Relaxed structures from a DFT study of C on As's site at the As core of the Lomer edge dislocation in GaAs (F-43m)

They can include metastable forms and reference structures, such as a clean host or a free molecule. Learned potentials proposed many of the starting structures, and made any amorphous part.

The defect in the dipole's cell (As279CGa280, charge -1), relaxed in r2SCAN:
560
Lattice="19.9079 -20.1493 -2.0116 19.9108 20.1493 1.9971 0 0 16.0337" pbc="T T T"
Ga 19.932 -18.002 -0.003
As 22.034 -16.565 -0.007
As 18.062 -16.506 -0.008
Ga 24.43 -12.282 -0.009
Ga 16.536 -12.154 -0.005
Ga 20.437 -12.25 -0.008
Ga 12.63 -11.986 0.003
As 26.511 -10.882 -0.009
As 18.523 -10.761 -0.007
As 22.451 -10.811 -0.009
As 10.616 -10.675 -0.003
As 14.635 -10.681 -0.005
Ga 8.631 -6.676 -0.003
Ga 12.597 -6.676 -0.005
Ga 16.498 -6.565 -0.006
Ga 20.369 -6.477 -0.007
Ga 24.384 -6.463 -0.008
Ga 28.475 -6.37 -0.008
Ga 32.577 -6.363 -0.009
As 10.614 -5.362 -0.004
As 6.725 -5.223 -0.003
As 14.503 -5.224 -0.005
As 18.356 -5.038 -0.007
As 22.32 -5.028 -0.007
As 26.363 -4.969 -0.006
As 34.667 -4.932 0.016
As 30.525 -4.846 -0.005
Ga 9.397 -1.237 -0.004
Ga 11.832 -1.237 -0.004
Ga 5.546 -0.821 -0.001
Ga 15.681 -0.821 -0.006
Ga 1.528 -0.74 0.001
Ga 19.698 -0.742 -0.007
Ga 23.74 -0.698 -0.008
Ga 37.299 -0.687 -0.01
Ga 27.843 -0.616 -0.007
Ga 33.177 -0.613 -0.008
As 19.522 -19.404 1.997
Ga 18.285 -15.094 1.997
Ga 22.252 -15.141 1.996
As 20.325 -13.671 1.996
As 24.344 -13.736 1.995
As 16.462 -13.528 1.998
Ga 18.526 -9.367 1.998
Ga 22.455 -9.366 1.996
Ga 26.503 -9.39 1.995
Ga 30.526 -9.396 1.993
Ga 10.614 -9.334 2.001
Ga 14.626 -9.336 1.999
As 8.605 -8.017 2.002
As 12.623 -8.017 2
As 16.576 -7.934 1.999
As 20.467 -7.903 1.997
As 24.465 -7.927 1.995
As 28.513 -7.87 1.996
Ga 10.614 -4.029 2.001
Ga 6.841 -3.862 2.002
Ga 14.387 -3.862 2
Ga 18.165 -3.624 1.998
Ga 22.14 -3.594 1.998
Ga 26.24 -3.508 2
Ga 34.766 -3.443 2.027
Ga 30.547 -3.327 1.989
As 8.789 -2.511 2.001
As 12.439 -2.513 2.001
As 5.114 -2.214 2.003
As 16.113 -2.214 1.998
As 20.056 -2.149 1.997
As 24.072 -2.119 1.995
As 36.967 -2.105 1.995
As 28.248 -2.02 1.994
Ga 8.178 1.911 2.002
Ga 13.054 1.912 1.999
Ga 4.044 2.099 2.005
Ga 17.19 2.099 1.998
Ga 21.212 2.144 2
Ga 25.162 2.197 2.009
Ga 35.907 2.219 2.014
As 10.617 3.108 2.001
As 6.235 3.468 2.002
As 14.999 3.468 1.999
As 19.11 3.583 1.999
As 23.091 3.631 1.999
As 26.824 3.898 2.016
As 34.194 3.863 2.032
As 30.586 4.242 2.022
Ga 8.601 7.721 2.002
Ga 12.635 7.722 2
Ga 16.71 7.87 1.999
Ga 20.703 7.902 1.998
Ga 24.603 8.001 1.996
Ga 28.514 8.166 1.993
As 10.617 9.246 2.001
As 14.63 9.271 2.001
As 18.687 9.342 2
As 22.615 9.393 1.996
As 26.506 9.468 1.993
Ga 24.641 13.585 1.995
Ga 16.74 13.711 2.012
Ga 20.765 13.678 1.999
As 18.814 15.13 2.001
As 22.782 15.112 1.997
As 32.764 -1.913 2.059
Ga 28.86 2.64 2.062
Ga 32.199 2.506 2.332
Ga 19.932 -18.002 3.997
As 22.034 -16.565 3.999
As 18.062 -16.506 4.001
Ga 20.436 -12.25 4.001
Ga 24.43 -12.282 3.999
Ga 16.536 -12.154 4.001
Ga 12.63 -11.987 3.996
As 26.511 -10.882 3.999
As 18.523 -10.761 4.003
As 22.451 -10.812 4
As 10.616 -10.675 4.004
As 14.635 -10.681 4.003
Ga 8.631 -6.676 4.006
Ga 12.597 -6.676 4.004
Ga 16.498 -6.565 4.003
Ga 20.369 -6.478 4.001
Ga 24.384 -6.464 3.999
Ga 28.48 -6.365 3.998
Ga 32.567 -6.359 3.997
As 10.614 -5.362 4.005
As 6.725 -5.223 4.006
As 14.503 -5.224 4.004
As 18.356 -5.038 4.002
As 22.32 -5.029 4.001
As 26.363 -4.971 3.999
As 34.67 -4.949 3.997
As 30.522 -4.832 3.998
Ga 9.397 -1.235 4.005
Ga 11.833 -1.236 4.005
Ga 5.541 -0.821 4.007
Ga 15.688 -0.821 4.002
Ga 1.513 -0.737 4.008
Ga 19.718 -0.74 4.001
Ga 23.793 -0.695 4
Ga 37.256 -0.677 3.995
Ga 27.997 -0.578 3.999
Ga 32.897 -0.247 3.996
As 7.744 0.529 4.006
As 13.486 0.529 4.003
As 3.663 0.695 4.008
As 17.569 0.694 4.001
As 21.622 0.74 4.001
As 25.71 0.808 4
As 35.365 0.837 3.994
As 29.647 1.297 3.998
C 31.727 1.412 3.997
Ga 10.617 4.635 4.005
Ga 6.4 4.912 4.006
Ga 14.834 4.912 4.003
Ga 18.89 5.008 4.002
Ga 22.859 5.049 4.001
Ga 26.691 5.294 3.999
Ga 34.368 5.275 3.996
Ga 30.514 5.571 3.997
As 8.581 6.215 4.005
As 12.653 6.215 4.004
As 16.798 6.413 4.003
As 20.819 6.476 4.001
As 24.675 6.623 3.999
As 28.513 6.841 3.998
As 32.535 6.826 3.997
Ga 14.636 10.765 4.005
Ga 18.68 10.792 4.003
Ga 22.611 10.789 4
Ga 26.516 10.812 3.999
As 16.669 12.234 4.006
As 24.564 12.215 4
As 12.626 12.284 4.006
As 20.669 12.252 4.002
Ga 22.971 16.527 4.002
Ga 18.988 16.565 4.005
As 21.08 18.003 4.002
Ga 32.199 2.506 5.664
As 32.764 -1.913 5.934
Ga 28.859 2.641 5.934
As 19.543 -19.403 6.004
Ga 18.282 -15.098 6.004
Ga 22.25 -15.142 6.003
As 20.321 -13.673 6.005
As 24.342 -13.737 6.003
As 16.442 -13.551 5.99
Ga 18.526 -9.367 6.006
Ga 22.455 -9.366 6.004
Ga 26.503 -9.39 6.002
Ga 30.526 -9.396 6.001
Ga 10.615 -9.336 6.008
Ga 14.624 -9.337 6.006
As 8.606 -8.018 6.01
As 12.623 -8.018 6.008
As 16.576 -7.935 6.007
As 20.467 -7.904 6.006
As 24.465 -7.927 6.003
As 28.513 -7.87 6
Ga 10.614 -4.03 6.009
Ga 6.841 -3.862 6.01
Ga 14.387 -3.863 6.008
Ga 18.165 -3.624 6.005
Ga 22.14 -3.595 6.003
Ga 26.24 -3.508 5.997
Ga 34.767 -3.443 5.966
Ga 30.548 -3.327 6.007
As 8.789 -2.511 6.009
As 12.439 -2.513 6.009
As 5.114 -2.215 6.012
As 16.113 -2.214 6.007
As 20.056 -2.149 6.006
As 24.072 -2.12 6.006
As 36.968 -2.105 5.995
As 28.248 -2.02 6.003
Ga 8.178 1.911 6.01
Ga 13.054 1.912 6.007
Ga 4.044 2.099 6.011
Ga 17.19 2.099 6.004
Ga 21.212 2.144 6.001
Ga 25.162 2.196 5.992
Ga 35.908 2.218 5.975
As 10.617 3.108 6.008
As 6.235 3.468 6.01
As 14.999 3.468 6.007
As 19.11 3.582 6.005
As 23.092 3.631 6.002
As 26.823 3.898 5.981
As 34.194 3.863 5.96
As 30.586 4.242 5.973
Ga 8.601 7.721 6.009
Ga 12.634 7.722 6.008
Ga 16.71 7.869 6.007
Ga 20.703 7.902 6.005
Ga 24.602 8.001 6.003
Ga 28.514 8.166 6.004
As 10.617 9.246 6.009
As 14.63 9.27 6.008
As 18.687 9.342 6.007
As 22.615 9.393 6.004
As 26.506 9.468 6.006
Ga 24.641 13.585 6.004
Ga 16.745 13.703 6.008
Ga 20.765 13.678 6.006
As 18.814 15.128 6.006
As 22.782 15.112 6.005
As 31.777 1.376 7.901
Ga 19.94 -18.004 8.008
As 22.038 -16.565 8.008
As 18.064 -16.514 8.008
Ga 20.434 -12.252 8.009
Ga 24.429 -12.283 8.007
Ga 16.527 -12.168 7.997
Ga 12.63 -11.99 8.009
As 26.51 -10.883 8.006
As 18.516 -10.77 8.005
As 22.449 -10.813 8.008
As 10.616 -10.682 8.011
As 14.635 -10.684 8.01
Ga 8.631 -6.677 8.015
Ga 12.597 -6.677 8.013
Ga 16.497 -6.566 8.011
Ga 20.367 -6.48 8.01
Ga 24.384 -6.463 8.006
Ga 28.475 -6.371 8.004
Ga 32.577 -6.363 8.003
As 10.614 -5.363 8.014
As 6.726 -5.224 8.014
As 14.503 -5.225 8.012
As 18.355 -5.038 8.01
As 22.319 -5.029 8.008
As 26.363 -4.969 8.003
As 34.667 -4.932 7.977
As 30.525 -4.846 8
Ga 9.397 -1.236 8.013
Ga 11.832 -1.237 8.013
Ga 5.546 -0.821 8.015
Ga 15.681 -0.821 8.011
Ga 1.528 -0.739 8.015
Ga 19.699 -0.742 8.01
Ga 23.74 -0.698 8.008
Ga 37.299 -0.687 8
Ga 27.844 -0.616 8.005
Ga 33.177 -0.613 8.001
As 7.746 0.53 8.014
As 13.483 0.53 8.011
As 3.67 0.695 8.016
As 17.559 0.695 8.01
As 21.594 0.744 8.009
As 25.635 0.813 8.006
As 35.408 0.823 7.988
As 29.297 1.347 7.986
Ga 10.617 4.635 8.012
Ga 6.399 4.912 8.014
Ga 14.835 4.912 8.011
Ga 18.892 5.008 8.008
Ga 22.863 5.049 8.005
Ga 26.706 5.277 7.986
Ga 34.332 5.253 7.961
Ga 30.552 5.537 7.979
As 8.581 6.215 8.013
As 12.653 6.215 8.012
As 16.799 6.413 8.01
As 20.822 6.476 8.008
As 24.688 6.613 8
As 28.541 6.809 7.992
As 32.537 6.832 7.999
Ga 14.636 10.765 8.011
Ga 18.68 10.792 8.01
Ga 22.611 10.788 8.008
Ga 26.515 10.812 8.01
As 16.669 12.234 8.009
As 24.564 12.215 8.009
As 12.626 12.283 8.011
As 20.669 12.251 8.009
Ga 22.971 16.526 8.01
Ga 18.989 16.565 8.008
As 21.081 18.002 8.009
As 19.546 -19.404 10.014
Ga 18.283 -15.103 10.014
Ga 22.252 -15.142 10.013
As 20.322 -13.675 10.013
As 24.343 -13.736 10.012
As 16.465 -13.529 10.015
Ga 18.518 -9.377 10.014
Ga 22.453 -9.366 10.011
Ga 26.501 -9.391 10.01
Ga 30.526 -9.397 10.009
Ga 10.614 -9.342 10.017
Ga 14.625 -9.341 10.015
As 8.607 -8.022 10.018
As 12.622 -8.023 10.016
As 16.575 -7.937 10.015
As 20.461 -7.91 10.013
As 24.464 -7.927 10.01
As 28.511 -7.873 10.008
Ga 10.614 -4.029 10.017
Ga 6.843 -3.862 10.018
Ga 14.387 -3.863 10.016
Ga 18.162 -3.625 10.014
Ga 22.134 -3.597 10.012
Ga 26.229 -3.517 10.01
Ga 34.815 -3.51 10.005
Ga 30.529 -3.361 10.01
As 8.79 -2.511 10.017
As 12.439 -2.512 10.017
As 5.117 -2.214 10.02
As 16.111 -2.214 10.015
As 20.051 -2.149 10.014
As 24.062 -2.119 10.013
As 36.981 -2.112 10.005
As 28.229 -2.022 10.011
As 32.814 -2.018 10.01
Ga 8.179 1.911 10.019
Ga 13.051 1.912 10.016
Ga 4.047 2.099 10.02
Ga 17.183 2.1 10.014
Ga 21.198 2.146 10.013
Ga 25.138 2.201 10.009
Ga 35.912 2.197 9.994
Ga 28.801 2.668 9.998
Ga 32.258 2.665 9.959
As 10.616 3.109 10.017
As 6.237 3.469 10.019
As 14.995 3.469 10.016
As 19.102 3.585 10.014
As 23.074 3.636 10.013
As 26.78 3.925 10.007
As 34.274 3.926 10
As 30.531 4.268 10.003
Ga 8.6 7.721 10.018
Ga 12.635 7.722 10.016
Ga 16.711 7.869 10.014
Ga 20.705 7.901 10.012
Ga 24.607 7.994 10.005
Ga 28.522 8.145 10
As 10.617 9.246 10.017
As 14.631 9.27 10.015
As 18.688 9.342 10.013
As 22.619 9.389 10.01
As 26.515 9.455 10.007
Ga 24.642 13.583 10.014
Ga 16.741 13.71 10.004
Ga 20.766 13.677 10.014
As 18.815 15.129 10.012
As 22.783 15.111 10.014
Ga 19.94 -18.004 12.02
As 22.038 -16.565 12.017
As 18.064 -16.514 12.02
Ga 20.435 -12.251 12.018
Ga 24.429 -12.283 12.016
Ga 16.527 -12.167 12.033
Ga 12.63 -11.99 12.024
As 26.51 -10.882 12.015
As 18.516 -10.769 12.024
As 22.45 -10.812 12.016
As 10.616 -10.682 12.024
As 14.635 -10.684 12.021
Ga 8.632 -6.678 12.021
Ga 12.597 -6.678 12.019
Ga 16.497 -6.567 12.019
Ga 20.366 -6.481 12.016
Ga 24.381 -6.467 12.015
Ga 28.471 -6.377 12.015
Ga 32.579 -6.375 12.014
As 10.614 -5.363 12.02
As 6.727 -5.225 12.021
As 14.502 -5.225 12.02
As 18.354 -5.039 12.018
As 22.317 -5.031 12.016
As 26.359 -4.974 12.015
As 34.686 -4.966 12.013
As 30.523 -4.855 12.014
Ga 9.397 -1.237 12.021
Ga 11.832 -1.237 12.022
Ga 5.548 -0.821 12.024
Ga 15.68 -0.821 12.019
Ga 1.532 -0.741 12.025
Ga 19.696 -0.742 12.018
Ga 23.735 -0.699 12.017
Ga 37.31 -0.696 12.012
Ga 27.831 -0.62 12.015
Ga 33.216 -0.616 12.013
As 7.747 0.53 12.023
As 13.482 0.53 12.02
As 3.672 0.696 12.025
As 17.557 0.696 12.018
As 21.59 0.744 12.018
As 25.628 0.815 12.017
As 35.42 0.821 12.011
As 29.291 1.345 12.015
As 31.776 1.357 12.014
Ga 10.617 4.636 12.022
Ga 6.4 4.912 12.023
Ga 14.833 4.913 12.02
Ga 18.887 5.01 12.019
Ga 22.855 5.052 12.018
Ga 26.687 5.294 12.016
Ga 34.363 5.289 12.013
Ga 30.533 5.559 12.015
As 8.581 6.215 12.022
As 12.653 6.216 12.021
As 16.797 6.415 12.02
As 20.816 6.479 12.019
As 24.673 6.624 12.016
As 28.524 6.824 12.015
As 32.535 6.83 12.013
Ga 14.64 10.763 12.019
Ga 18.68 10.794 12.015
Ga 22.615 10.783 12.016
Ga 26.522 10.799 12.016
As 16.669 12.238 12.011
As 20.673 12.249 12.017
As 24.571 12.207 12.016
As 12.63 12.281 12.018
Ga 22.976 16.526 12.017
Ga 19 16.56 12.018
As 21.087 18.003 12.017
As 19.543 -19.403 14.024
Ga 18.282 -15.097 14.024
Ga 22.25 -15.142 14.023
As 20.321 -13.672 14.021
As 24.342 -13.737 14.021
As 16.443 -13.551 14.04
Ga 18.526 -9.367 14.023
Ga 22.455 -9.365 14.021
Ga 26.502 -9.391 14.02
Ga 30.526 -9.397 14.02
Ga 10.615 -9.336 14.026
Ga 14.624 -9.337 14.025
As 8.606 -8.018 14.026
As 12.623 -8.017 14.024
As 16.576 -7.935 14.024
As 20.467 -7.903 14.022
As 24.465 -7.926 14.021
As 28.512 -7.872 14.021
Ga 10.614 -4.03 14.025
Ga 6.842 -3.863 14.026
Ga 14.386 -3.864 14.024
Ga 18.162 -3.625 14.022
Ga 22.134 -3.597 14.021
Ga 26.229 -3.517 14.02
Ga 34.815 -3.51 14.022
Ga 30.528 -3.361 14.018
As 8.79 -2.512 14.025
As 12.439 -2.513 14.026
As 5.117 -2.215 14.028
As 16.111 -2.214 14.023
As 20.051 -2.149 14.022
As 24.062 -2.12 14.021
As 36.981 -2.112 14.018
As 28.229 -2.022 14.02
As 32.813 -2.018 14.016
Ga 8.179 1.911 14.028
Ga 13.051 1.912 14.024
Ga 4.047 2.099 14.03
Ga 17.183 2.1 14.023
Ga 21.198 2.146 14.023
Ga 25.138 2.201 14.025
Ga 35.912 2.197 14.028
Ga 28.802 2.668 14.032
As 10.616 3.109 14.026
As 6.237 3.469 14.028
As 14.995 3.469 14.024
As 19.102 3.585 14.023
As 23.074 3.635 14.023
As 26.78 3.924 14.024
As 34.274 3.926 14.027
As 30.531 4.268 14.026
Ga 8.601 7.722 14.027
Ga 12.635 7.723 14.026
Ga 16.711 7.871 14.024
Ga 20.702 7.905 14.024
Ga 24.607 7.994 14.027
Ga 28.522 8.146 14.031
As 10.617 9.247 14.026
As 14.632 9.272 14.025
As 18.686 9.348 14.024
As 22.618 9.39 14.024
As 26.515 9.456 14.025
Ga 24.644 13.583 14.018
Ga 16.755 13.69 14.024
Ga 20.769 13.676 14.022
As 18.819 15.126 14.022
As 22.785 15.11 14.02
Ga 32.258 2.665 14.07
As 7.746 0.529 16.032
As 13.482 0.53 16.028
As 3.67 0.695 16.034
As 17.558 0.695 16.027
As 21.593 0.743 16.026
As 25.634 0.813 16.028
As 35.408 0.823 16.034
As 29.297 1.346 16.044
Ga 10.617 4.635 16.031
Ga 6.399 4.912 16.032
Ga 14.835 4.912 16.029
Ga 18.891 5.009 16.029
Ga 22.862 5.049 16.03
Ga 26.706 5.277 16.045
Ga 30.552 5.538 16.05
As 8.581 6.215 16.031
As 12.654 6.216 16.03
As 16.799 6.414 16.029
As 20.821 6.477 16.027
As 24.688 6.613 16.033
As 28.541 6.809 16.038
As 32.537 6.832 16.027
Ga 14.639 10.764 16.031
Ga 18.679 10.795 16.032
Ga 22.611 10.789 16.026
Ga 26.515 10.813 16.023
As 16.668 12.239 16.037
As 24.564 12.216 16.023
As 12.63 12.281 16.033
As 20.669 12.252 16.027
Ga 22.976 16.524 16.026
Ga 19.001 16.56 16.028
As 21.088 18.002 16.026
As 31.777 1.376 16.128
Ga 34.333 5.254 16.065
